Relaxed structures from a DFT study of a free-standing (100) film of 6 cation layers cut from non-polar orthorhombic (Pbcn) ZrO2; indexed on a 5.0 × 5.6 × 5.2 Å cell, with 1 H2O taken up on each face per 29 Å² cell

They can include metastable forms, forms that only their symmetry keeps from distorting, and reference structures, such as a clean host or a free molecule. Many lattices were held, and may come from another functional. Learned potentials proposed many of the starting structures, and made any amorphous part.

A film (4 H, 26 O and 12 Zr atoms), relaxed in r2SCAN+rVV10:
42
Lattice="5.183 0 0 0 5.615 0 0 0 31.2" pbc="T T F"
H 0.475 3.543 7.018
O 0.575 3.253 7.93
H 0.547 1.43 8.017
O 0.118 0.629 8.384
O 2.658 5.552 8.381
Zr 1.238 4.6 9.307
Zr 3.687 1.111 9.637
O 2.437 2.982 10.33
O 4.957 2.487 10.617
O 4.878 5.305 10.656
O 2.332 0.147 10.919
Zr 1.176 1.676 11.845
Zr 3.75 3.952 11.769
O 2.952 2.208 12.849
O 0.383 3.476 12.843
O 0.363 0.638 13.357
O 3.008 4.963 13.406
Zr 3.787 1.15 14.411
Zr 1.207 4.466 14.404
O 4.947 2.493 15.512
O 2.344 3.143 15.527
O 2.343 0.335 15.665
O 4.945 5.3 15.679
Zr 1.208 1.659 16.788
Zr 3.789 3.956 16.781
O 3.011 2.154 17.785
O 0.366 3.446 17.835
O 0.386 0.667 18.349
O 2.956 5.014 18.344
Zr 1.18 4.483 19.348
Zr 3.754 1.144 19.422
O 2.336 2.953 20.271
O 4.883 2.498 20.534
O 4.963 5.297 20.579
O 2.442 0.173 20.859
Zr 3.692 3.917 21.554
Zr 1.243 1.791 21.884
O 2.663 2.743 22.81
O 0.124 3.436 22.806
H 0.554 4.237 23.172
O 0.604 0.439 23.266
H 0.526 0.723 24.182

A film (4 H, 26 O and 12 Zr atoms), relaxed in r2SCAN+rVV10:
42
Lattice="5.183 0 0 0 5.615 0 0 0 30.7" pbc="T T F"
H 0.558 3.555 6.993
O 0.653 3.272 7.907
H 0.612 1.461 7.997
O 2.723 5.577 8.348
O 0.186 0.657 8.361
Zr 1.304 4.63 9.279
Zr 3.749 1.127 9.611
O 2.493 3.011 10.325
O 5.01 2.494 10.612
O 4.924 5.299 10.613
O 2.382 0.186 10.888
Zr 1.245 1.709 11.834
Zr 3.817 3.963 11.757
O 2.979 2.255 12.874
O 0.402 3.466 12.87
O 0.403 0.64 13.302
O 3.044 4.991 13.362
Zr 3.857 1.131 14.378
Zr 1.274 4.522 14.375
O 2.294 0.502 15.568
O 4.886 2.386 15.641
O 4.899 5.189 15.58
O 2.277 3.302 15.673
Zr 1.262 1.716 16.845
Zr 3.855 3.96 16.858
O 2.929 2.266 17.952
O 0.302 3.347 18.024
O 0.294 0.542 18.223
O 2.919 5.062 18.274
Zr 3.879 1.173 19.384
Zr 1.216 4.58 19.383
O 2.178 0.638 20.39
O 4.831 5.178 20.647
O 2.216 3.321 20.676
O 4.795 2.328 20.812
Zr 1.413 1.766 21.884
Zr 3.772 3.876 21.939
O 2.347 5.414 22.866
O 2.842 2.466 23.011
O 0.309 3.406 23.055
H 1.016 4.05 23.253
H 2.665 0.154 23.707

A film (4 H, 26 O and 12 Zr atoms), relaxed in r2SCAN+rVV10:
42
Lattice="5.183 0 0 0 5.615 0 0 0 30.2" pbc="T T F"
H 0.139 2.648 7.021
H 3.654 4.391 7.445
O 0.28 0.355 7.678
O 2.943 5.026 7.653
O 4.996 3.018 7.852
Zr 4.045 1.06 8.822
Zr 1.218 4.578 8.759
O 2.216 0.548 9.857
O 4.83 5.115 10.017
O 2.25 3.303 10.098
O 4.782 2.181 10.338
Zr 1.328 1.676 11.328
Zr 3.843 3.876 11.337
O 2.88 2.35 12.54
O 0.329 3.363 12.465
O 2.896 5.154 12.631
O 0.347 0.555 12.72
Zr 3.899 1.122 13.849
Zr 1.297 4.514 13.827
O 2.261 0.539 14.993
O 4.833 5.082 14.966
O 4.852 2.297 15.21
O 2.241 3.369 15.237
Zr 1.308 1.714 16.353
Zr 3.888 3.937 16.376
O 2.938 2.281 17.483
O 0.304 3.296 17.571
O 0.29 0.485 17.663
O 2.921 5.087 17.738
Zr 3.921 1.159 18.873
Zr 1.252 4.572 18.866
O 2.191 0.654 19.864
O 4.842 5.147 20.106
O 2.239 3.336 20.188
O 4.808 2.287 20.345
Zr 1.454 1.774 21.379
Zr 3.81 3.871 21.448
O 2.408 5.432 22.352
O 2.871 2.478 22.525
O 0.352 3.423 22.555
H 1.063 4.056 22.764
H 2.737 0.194 23.179
